Relaxed structures: P212121 BaGeO3(001) on R-3m GaGeTe(0001)

4 cells of BaGeO3(001) on 7 of GaGeTe(0001), with [1-10] along [10-10]; the film is strained by +0.0% and −4.9% in the plane and +2.4% along its normal. The learned potential PET-MAD placed the film on the substrate, for up to three pairs of terminations. DFT then relaxed up to 6 Å on each side of the interface, with the rest of the substrate held and the rest of the film rigid, and the same atoms of each slab alone.

The interface (24 Ba, 28 Ga, 52 Ge, 72 O and 28 Te atoms), relaxed in r2SCAN+rVV10:
204
Lattice="0 7.0215 0 -14.1885 -3.5107 0 0 0 53.76" pbc="T T F"
Te -14.181 -3.508 6.633
Te -12.154 0.002 6.633
Te -8.1 0.002 6.633
Te -4.046 0.002 6.633
Te -10.127 3.513 6.633
Te -6.073 3.513 6.633
Te -2.019 3.513 6.633
Ga -12.155 -2.338 7.89
Ga -14.182 1.173 7.89
Ga -10.128 1.173 7.89
Ga -6.074 1.173 7.89
Ga -2.021 1.173 7.89
Ga -8.101 4.684 7.89
Ga -4.047 4.684 7.89
Ge -12.161 -2.341 10.313
Ge -10.134 1.17 10.313
Ge -6.08 1.17 10.313
Ge -2.026 1.17 10.313
Ge -8.107 4.681 10.313
Ge -4.053 4.681 10.313
Ge 0.001 4.681 10.313
Ge -10.135 -1.17 11.125
Ge -6.081 -1.17 11.125
Ge -12.162 2.341 11.125
Ge -8.108 2.341 11.125
Ge -4.054 2.341 11.125
Ge 0 2.341 11.125
Ge -2.027 5.851 11.125
Ga -10.135 -1.17 13.549
Ga -6.081 -1.17 13.549
Ga -12.162 2.341 13.549
Ga -8.108 2.341 13.549
Ga -4.054 2.341 13.549
Ga 0 2.341 13.549
Ga -2.027 5.851 13.549
Te -12.162 0 14.809
Te -8.108 0 14.809
Te -4.054 0 14.809
Te 0 0 14.809
Te -10.135 3.511 14.809
Te -6.081 3.511 14.809
Te -2.027 3.511 14.809
Te -10.135 -1.17 18.375
Te -6.081 -1.17 18.375
Te -12.162 2.341 18.375
Te -8.108 2.341 18.375
Te -4.054 2.341 18.375
Te 0 2.341 18.375
Te -2.027 5.851 18.375
Ga -12.162 0 19.635
Ga -8.108 0 19.635
Ga -4.054 0 19.635
Ga 0 0 19.635
Ga -10.135 3.511 19.635
Ga -6.081 3.511 19.635
Ga -2.027 3.511 19.635
Ge -12.162 0 22.059
Ge -8.108 0 22.059
Ge -4.054 0 22.059
Ge 0 0 22.059
Ge -10.135 3.511 22.059
Ge -6.081 3.511 22.059
Ge -2.027 3.511 22.059
Ge -10.135 1.17 22.837
Ge -12.162 -2.338 22.863
Ge -6.081 1.167 22.863
Ge -2.025 1.171 22.856
Ge -8.103 4.676 22.856
Ge -4.055 4.686 22.851
Ge -0.002 4.677 22.871
Ga -10.084 1.168 25.248
Ga -12.163 -2.31 25.296
Ga -1.998 1.149 25.282
Ga -6.123 1.166 25.292
Ga -8.1 4.661 25.281
Ga -4.064 4.692 25.275
Ga -0.031 4.676 25.309
Te -10.112 -1.161 26.522
Te -12.147 2.339 26.482
Te -4.051 2.34 26.486
Te -6.089 -1.176 26.565
Te -8.123 2.33 26.58
Te 0 2.337 26.591
Te -2.045 5.848 26.567
O -4.047 0.578 29.522
O -0.463 4.955 29.533
O -11.158 -1.175 29.564
O -7.547 3.255 29.579
Ba -8.322 -1.303 30.023
Ba -1.23 0.429 30.004
Ba -11.873 1.312 30.055
Ba -4.767 3.088 30.055
O -9.348 1.019 30.611
O -2.258 2.748 30.638
O -12.925 3.623 30.687
O -5.823 5.399 30.686
Ge -11.662 -2.239 30.797
Ge -4.552 -0.469 30.771
Ge -8.085 2.171 30.782
Ge -0.989 3.901 30.767
O -6.619 1.148 31.144
O -10.18 3.773 31.142
O -3.08 5.529 31.124
O -13.712 -0.623 31.153
O -11.672 -1.578 32.494
O -4.559 0.2 32.465
O -8.132 2.813 32.481
O -1.029 4.57 32.46
O -8.616 -1.53 32.82
Ge -13.017 -0.403 32.797
O -1.517 0.222 32.807
Ge -5.912 1.361 32.785
O -5.065 2.861 32.844
Ge -9.473 3.995 32.781
Ge -2.372 5.747 32.765
O -12.159 1.092 32.856
Ba -9.608 0.689 33.638
Ba -2.513 2.439 33.627
Ba -13.167 3.317 33.63
Ba -6.062 5.084 33.628
O -13.909 -1.035 34.124
O -6.795 0.72 34.115
O -10.348 3.358 34.118
O -3.248 5.118 34.105
O -10.434 -0.144 36.02
O -3.34 1.611 36.02
O -13.981 2.489 36.02
O -6.887 4.244 36.02
Ba -13.335 -0.077 36.509
Ba -6.241 1.679 36.509
Ba -9.788 4.312 36.509
Ba -2.694 6.067 36.509
O -12.28 -2.361 37.206
O -5.186 -0.605 37.206
O -8.733 2.028 37.206
O -1.639 3.783 37.206
Ge -9.992 0.866 37.344
Ge -2.898 2.622 37.344
Ge -13.539 3.499 37.344
Ge -6.445 5.255 37.344
O -7.931 -0.793 37.689
O -0.837 0.962 37.689
O -11.478 1.84 37.689
O -4.384 3.595 37.689
O -9.975 0.16 39.006
O -2.881 1.916 39.006
O -13.522 2.793 39.006
O -6.428 4.549 39.006
Ge -8.627 -1.005 39.343
Ge -1.532 0.75 39.343
Ge -12.174 1.628 39.343
Ge -5.08 3.384 39.343
O -13.015 0.134 39.455
O -5.92 1.89 39.455
O -9.468 4.523 39.455
O -2.373 6.278 39.455
Ba -12.013 -2.079 40.191
Ba -4.919 -0.323 40.191
Ba -8.466 2.309 40.191
Ba -1.371 4.065 40.191
O -7.758 -0.328 40.666
O -0.664 1.427 40.666
O -11.306 2.305 40.666
O -4.211 4.06 40.666
O -11.23 -1.244 42.571
O -4.136 0.511 42.571
O -7.683 3.144 42.571
O -0.588 4.899 42.571
Ba -8.297 -1.296 43.078
Ba -1.203 0.459 43.078
Ba -11.844 1.337 43.078
Ba -4.75 3.092 43.078
Ge -11.633 -2.228 43.923
Ge -4.539 -0.473 43.923
O -9.359 0.996 43.86
Ge -8.086 2.16 43.923
O -2.264 2.752 43.86
O -12.906 3.63 43.86
Ge -0.992 3.916 43.923
O -5.812 5.385 43.86
O -13.669 -0.538 44.223
O -6.575 1.218 44.223
O -10.122 3.851 44.223
O -3.028 5.606 44.223
O -11.639 -1.507 45.57
O -4.545 0.249 45.57
O -8.092 2.882 45.57
O -0.998 4.637 45.57
Ge -13.039 -0.38 45.926
Ge -5.944 1.376 45.926
Ge -9.492 4.009 45.926
Ge -2.397 5.764 45.926
O -8.629 -1.535 46.063
O -1.535 0.22 46.063
O -12.176 1.098 46.063
O -5.082 2.853 46.063
Ba -9.582 0.727 46.7
Ba -2.488 2.483 46.7
Ba -13.129 3.36 46.7
Ba -6.035 5.116 46.7
O -13.993 -1.132 47.12
O -6.899 0.624 47.12
O -10.446 3.257 47.12
O -3.352 5.012 47.12

The strained slab of P212121 BaGeO3(001) alone (24 Ba, 24 Ge and 72 O atoms), relaxed in r2SCAN+rVV10:
120
Lattice="0 7.0215 0 -14.1885 -3.5107 0 0 0 30.72" pbc="T T F"
O -11.112 -1.167 6.573
O -4.018 0.589 6.573
O -7.565 3.222 6.573
O -0.47 4.977 6.573
Ba -8.332 -1.328 7.028
Ba -1.238 0.428 7.028
Ba -11.879 1.305 7.028
Ba -4.785 3.061 7.028
O -9.36 0.999 7.652
O -2.266 2.755 7.652
O -12.907 3.632 7.652
O -5.813 5.388 7.652
Ge -11.641 -2.236 7.79
Ge -4.546 -0.481 7.79
Ge -8.093 2.152 7.79
Ge -0.999 3.908 7.79
O -13.719 -0.626 8.155
O -6.625 1.129 8.155
O -10.172 3.762 8.155
O -3.078 5.518 8.155
O -11.671 -1.584 9.491
O -4.577 0.171 9.491
O -8.124 2.804 9.491
O -1.03 4.56 9.491
O -8.609 -1.542 9.829
Ge -13.012 -0.405 9.792
O -1.515 0.214 9.829
O -12.156 1.092 9.829
Ge -5.918 1.35 9.792
O -5.062 2.847 9.829
Ge -9.465 3.983 9.792
Ge -2.37 5.739 9.792
Ba -9.607 0.678 10.636
Ba -2.513 2.433 10.636
Ba -13.155 3.311 10.636
Ba -6.06 5.066 10.636
O -13.89 -1.036 11.131
O -6.796 0.719 11.131
O -10.343 3.352 11.131
O -3.248 5.107 11.131
O -10.415 -0.159 13.034
O -3.321 1.596 13.034
O -13.962 2.474 13.034
O -6.868 4.229 13.034
Ba -13.317 -0.092 13.523
Ba -6.222 1.663 13.523
Ba -9.77 4.296 13.523
Ba -2.675 6.052 13.523
O -12.261 -2.376 14.22
O -5.167 -0.621 14.22
O -8.714 2.013 14.22
O -1.62 3.768 14.22
Ge -9.973 0.851 14.358
Ge -2.879 2.606 14.358
Ge -13.52 3.484 14.358
Ge -6.426 5.239 14.358
O -7.912 -0.809 14.703
O -0.818 0.946 14.703
O -11.46 1.824 14.703
O -4.365 3.579 14.703
O -9.957 0.145 16.02
O -2.862 1.9 16.02
O -13.504 2.778 16.02
O -6.409 4.533 16.02
Ge -8.608 -1.02 16.357
Ge -1.514 0.735 16.357
Ge -12.155 1.613 16.357
Ge -5.061 3.368 16.357
O -12.996 0.119 16.469
O -5.902 1.874 16.469
O -9.449 4.507 16.469
O -2.355 6.263 16.469
Ba -11.994 -2.094 17.205
Ba -4.9 -0.339 17.205
Ba -8.447 2.294 17.205
Ba -1.353 4.049 17.205
O -7.74 -0.344 17.681
O -0.645 1.412 17.681
O -11.287 2.289 17.681
O -4.193 4.045 17.681
O -11.211 -1.26 19.585
O -4.117 0.495 19.585
O -7.664 3.129 19.585
O -0.57 4.884 19.585
Ba -8.278 -1.312 20.093
Ba -1.184 0.443 20.093
Ba -11.826 1.321 20.093
Ba -4.731 3.076 20.093
Ge -11.614 -2.244 20.937
Ge -4.52 -0.488 20.937
O -9.34 0.981 20.874
Ge -8.067 2.145 20.937
O -2.246 2.736 20.874
O -12.887 3.614 20.874
Ge -0.973 3.9 20.937
O -5.793 5.369 20.874
O -13.65 -0.553 21.237
O -6.556 1.202 21.237
O -10.103 3.835 21.237
O -3.009 5.591 21.237
O -11.621 -1.522 22.585
O -4.527 0.233 22.585
O -8.074 2.866 22.585
O -0.979 4.622 22.585
Ge -13.02 -0.395 22.94
Ge -5.926 1.36 22.94
Ge -9.473 3.994 22.94
Ge -2.378 5.749 22.94
O -8.61 -1.551 23.078
O -1.516 0.205 23.078
O -12.158 1.082 23.078
O -5.063 2.838 23.078
Ba -9.563 0.712 23.714
Ba -2.469 2.467 23.714
Ba -13.11 3.345 23.714
Ba -6.016 5.1 23.714
O -13.974 -1.147 24.134
O -6.88 0.608 24.134
O -10.427 3.241 24.134
O -3.333 4.997 24.134
